Relaxed structures: P4/nmm BiOBr(001) on P4/nmm LaSF(001)

5 cells of BiOBr(001) on 5 of LaSF(001), with [1-20] along [120]; the film is strained by +2.9% and +2.9% in the plane and −3.8% along its normal. The learned potential PET-MAD placed the film on the substrate, for up to three pairs of terminations. DFT then relaxed up to 6 Å on each side of the interface, with the rest of the substrate held and the rest of the film rigid, and the same atoms of each slab alone.

The interface (30 Bi, 30 Br, 30 F, 30 La, 30 O and 30 S atoms), relaxed in r2SCAN+rVV10:
180
Lattice="4.0386 8.0772 0 -8.0772 4.0386 0 0 0 56" pbc="T T F"
S -6.056 4.04 6.529
S -2.017 4.04 6.529
S -6.056 8.078 6.529
S -2.017 8.078 6.529
S 2.022 8.078 6.529
La 0.004 2.014 7.424
La -4.034 6.053 7.424
La 0.004 6.053 7.424
La -4.034 10.092 7.424
La 0.004 10.092 7.424
F -2.017 2.016 9.04
F -4.033 4.034 9.042
F 0.006 4.034 9.042
F -6.055 6.054 9.04
F -2.017 6.054 9.04
F 2.022 6.054 9.04
F -4.033 8.072 9.042
F 0.006 8.072 9.042
F -2.017 10.093 9.04
F -4.033 12.111 9.042
La -6.056 4.037 10.646
La -2.017 4.037 10.646
La -6.056 8.076 10.646
La -2.017 8.076 10.646
La 2.022 8.076 10.646
S -4.039 2.019 11.469
S 0 2.019 11.469
S -4.039 6.058 11.469
S 0 6.058 11.469
S -4.039 10.097 11.469
S -6.058 4.039 13.575
S -2.019 4.039 13.575
S 2.019 4.039 13.575
S -2.019 8.077 13.575
S 2.019 8.077 13.575
La -4.039 2.019 14.397
La 0 2.019 14.397
La -4.039 6.058 14.397
La 0 6.058 14.397
La -4.039 10.097 14.397
F 0 0 15.988
F -2.019 2.019 15.988
F -4.039 4.039 15.988
F 0 4.039 15.988
F -6.058 6.058 15.988
F -2.019 6.058 15.988
F 2.019 6.058 15.988
F -4.039 8.077 15.988
F 0 8.077 15.988
F -2.019 10.096 15.988
La -6.058 4.039 17.58
La -2.019 4.039 17.58
La 2.019 4.039 17.58
La -2.019 8.077 17.58
La 2.019 8.077 17.58
S -4.039 2.019 18.402
S 0 2.019 18.402
S -4.039 6.058 18.402
S 0 6.058 18.402
S -4.039 10.097 18.402
S -6.058 4.039 20.507
S -2.019 4.039 20.507
S 2.019 4.039 20.507
S -2.019 8.077 20.507
S 2.019 8.077 20.507
La -0.004 2.018 21.329
La -4.038 6.058 21.311
La 0.004 6.059 21.328
La -4.039 10.101 21.327
La 0.002 10.092 21.331
F 0.005 0.01 22.901
F -2.028 2.024 22.895
F 0.001 4.041 22.899
F -4.042 4.055 22.918
F -6.044 6.062 22.921
F -2.035 6.055 22.922
F 2.034 6.054 22.901
F -4.036 8.063 22.924
F -0.005 8.063 22.896
F -2.023 10.096 22.899
La -6.059 4.042 24.486
La -2.023 4.039 24.487
La -6.055 8.079 24.484
La -2.019 8.073 24.487
La 2.021 8.077 24.528
S -0.035 2.037 25.339
S 0.032 6.05 25.342
S -0.009 10.063 25.33
S -4.022 10.13 25.35
S -4.042 6.053 25.452
Br 2.019 7.989 28.334
Br -4.507 3.215 28.542
Br -1.311 5.468 28.517
Br -6.779 6.394 28.54
Br -3.578 8.685 28.523
Bi -1.624 2.726 30.012
Bi 1.615 5.132 30.016
Bi -4.042 5.95 29.969
Bi -0.818 8.369 30.014
Bi -3.225 11.609 30.015
O -0.417 1.103 31.192
O 0 3.929 31.191
O -2.828 4.309 31.218
O -5.679 4.732 31.219
O 0.408 6.752 31.186
O -2.402 7.164 31.212
O -5.258 7.588 31.215
O 0.8 9.574 31.19
O -2.024 9.983 31.191
O -4.851 10.397 31.188
Bi -4.444 3.125 32.397
Bi -1.219 5.546 32.396
Bi -6.867 6.349 32.396
Bi 2.016 7.969 32.395
Bi -3.641 8.774 32.396
Br -1.62 2.716 33.86
Br 1.611 5.139 33.86
Br -4.043 5.946 33.86
Br -0.812 8.369 33.86
Br -3.235 11.6 33.86
Br -4.447 3.119 36.317
Br -1.216 5.542 36.317
Br -6.87 6.35 36.317
Br 2.015 7.966 36.317
Br -3.639 8.773 36.317
Bi -1.62 2.716 37.807
Bi 1.611 5.139 37.807
Bi -4.043 5.946 37.807
Bi -0.812 8.369 37.807
Bi -3.235 11.6 37.807
O -0.408 1.1 39.009
O -0.004 3.927 39.009
O -2.831 4.331 39.009
O -5.658 4.735 39.009
O 0.4 6.754 39.009
O -2.427 7.158 39.009
O -5.254 7.562 39.009
O 0.803 9.581 39.009
O -2.023 9.985 39.009
O -4.851 10.389 39.009
Bi -4.447 3.119 40.21
Bi -1.216 5.542 40.21
Bi -6.87 6.35 40.21
Bi 2.015 7.966 40.21
Bi -3.639 8.773 40.21
Br -1.62 2.716 41.7
Br 1.611 5.139 41.7
Br -4.043 5.946 41.7
Br -0.812 8.369 41.7
Br -3.235 11.6 41.7
Br -4.447 3.119 44.158
Br -1.216 5.542 44.158
Br -6.87 6.35 44.158
Br 2.015 7.966 44.158
Br -3.639 8.773 44.158
Bi -1.635 2.716 45.642
Bi 1.596 5.139 45.642
Bi -4.058 5.947 45.642
Bi -0.828 8.37 45.642
Bi -3.251 11.601 45.642
O -0.414 1.1 46.841
O -0.012 3.927 46.841
O -2.837 4.331 46.841
O -5.666 4.735 46.841
O 0.394 6.754 46.841
O -2.435 7.158 46.841
O -5.26 7.561 46.841
O 0.796 9.581 46.841
O -2.029 9.985 46.841
O -4.859 10.389 46.841
Bi -4.457 3.118 48.034
Bi -1.226 5.541 48.034
Bi -6.88 6.349 48.034
Bi 2.005 7.964 48.034
Bi -3.65 8.772 48.034
Br -1.623 2.716 49.574
Br 1.608 5.139 49.574
Br -4.046 5.946 49.574
Br -0.815 8.37 49.574
Br -3.238 11.601 49.574

The strained slab of P4/nmm BiOBr(001) alone (30 Bi, 30 Br and 30 O atoms), relaxed in r2SCAN+rVV10:
90
Lattice="4.0386 8.0772 0 -8.0772 4.0386 0 0 0 34.56" pbc="T T F"
Br -4.443 3.111 6.717
Br -1.215 5.537 6.714
Br -6.868 6.341 6.717
Br 2.019 7.96 6.719
Br -3.64 8.766 6.717
Bi -1.621 2.722 8.254
Bi 1.609 5.146 8.253
Bi -4.044 5.952 8.256
Bi -0.813 8.375 8.252
Bi -3.237 11.607 8.253
O -0.409 1.1 9.447
O -0.005 3.928 9.443
O -2.832 4.331 9.449
O -5.66 4.735 9.447
O 0.399 6.754 9.448
O -2.428 7.159 9.447
O -5.256 7.563 9.447
O 0.802 9.582 9.447
O -2.023 9.986 9.444
O -4.852 10.389 9.445
Bi -4.453 3.124 10.647
Bi -1.22 5.547 10.647
Bi -6.877 6.356 10.646
Bi 2.01 7.97 10.646
Bi -3.645 8.78 10.645
Br -1.616 2.715 12.131
Br 1.615 5.138 12.131
Br -4.039 5.946 12.131
Br -0.808 8.369 12.131
Br -3.231 11.6 12.131
Br -4.443 3.119 14.589
Br -1.212 5.542 14.589
Br -6.866 6.35 14.589
Br 2.019 7.965 14.589
Br -3.635 8.773 14.589
Bi -1.616 2.715 16.079
Bi 1.615 5.138 16.079
Bi -4.039 5.946 16.079
Bi -0.808 8.369 16.079
Bi -3.231 11.6 16.079
O -0.404 1.099 17.281
O -0.001 3.926 17.281
O -2.828 4.33 17.281
O -5.655 4.734 17.281
O 0.403 6.753 17.281
O -2.424 7.157 17.281
O -5.251 7.561 17.281
O 0.807 9.581 17.281
O -2.02 9.984 17.281
O -4.847 10.388 17.281
Bi -4.443 3.119 18.482
Bi -1.212 5.542 18.482
Bi -6.866 6.35 18.482
Bi 2.019 7.965 18.482
Bi -3.635 8.773 18.482
Br -1.616 2.715 19.972
Br 1.615 5.138 19.972
Br -4.039 5.946 19.972
Br -0.808 8.369 19.972
Br -3.231 11.6 19.972
Br -4.443 3.119 22.43
Br -1.212 5.542 22.43
Br -6.866 6.35 22.43
Br 2.019 7.965 22.43
Br -3.635 8.773 22.43
Bi -1.632 2.715 23.914
Bi 1.599 5.138 23.914
Bi -4.055 5.946 23.914
Bi -0.824 8.369 23.914
Bi -3.247 11.6 23.914
O -0.41 1.099 25.113
O -0.009 3.926 25.113
O -2.833 4.33 25.113
O -5.663 4.734 25.113
O 0.398 6.753 25.113
O -2.432 7.157 25.113
O -5.256 7.561 25.113
O 0.799 9.581 25.113
O -2.026 9.984 25.113
O -4.855 10.388 25.113
Bi -4.454 3.118 26.306
Bi -1.223 5.541 26.306
Bi -6.877 6.348 26.306
Bi 2.008 7.964 26.306
Bi -3.646 8.772 26.306
Br -1.619 2.715 27.846
Br 1.612 5.138 27.846
Br -4.042 5.946 27.846
Br -0.811 8.369 27.846
Br -3.234 11.6 27.846
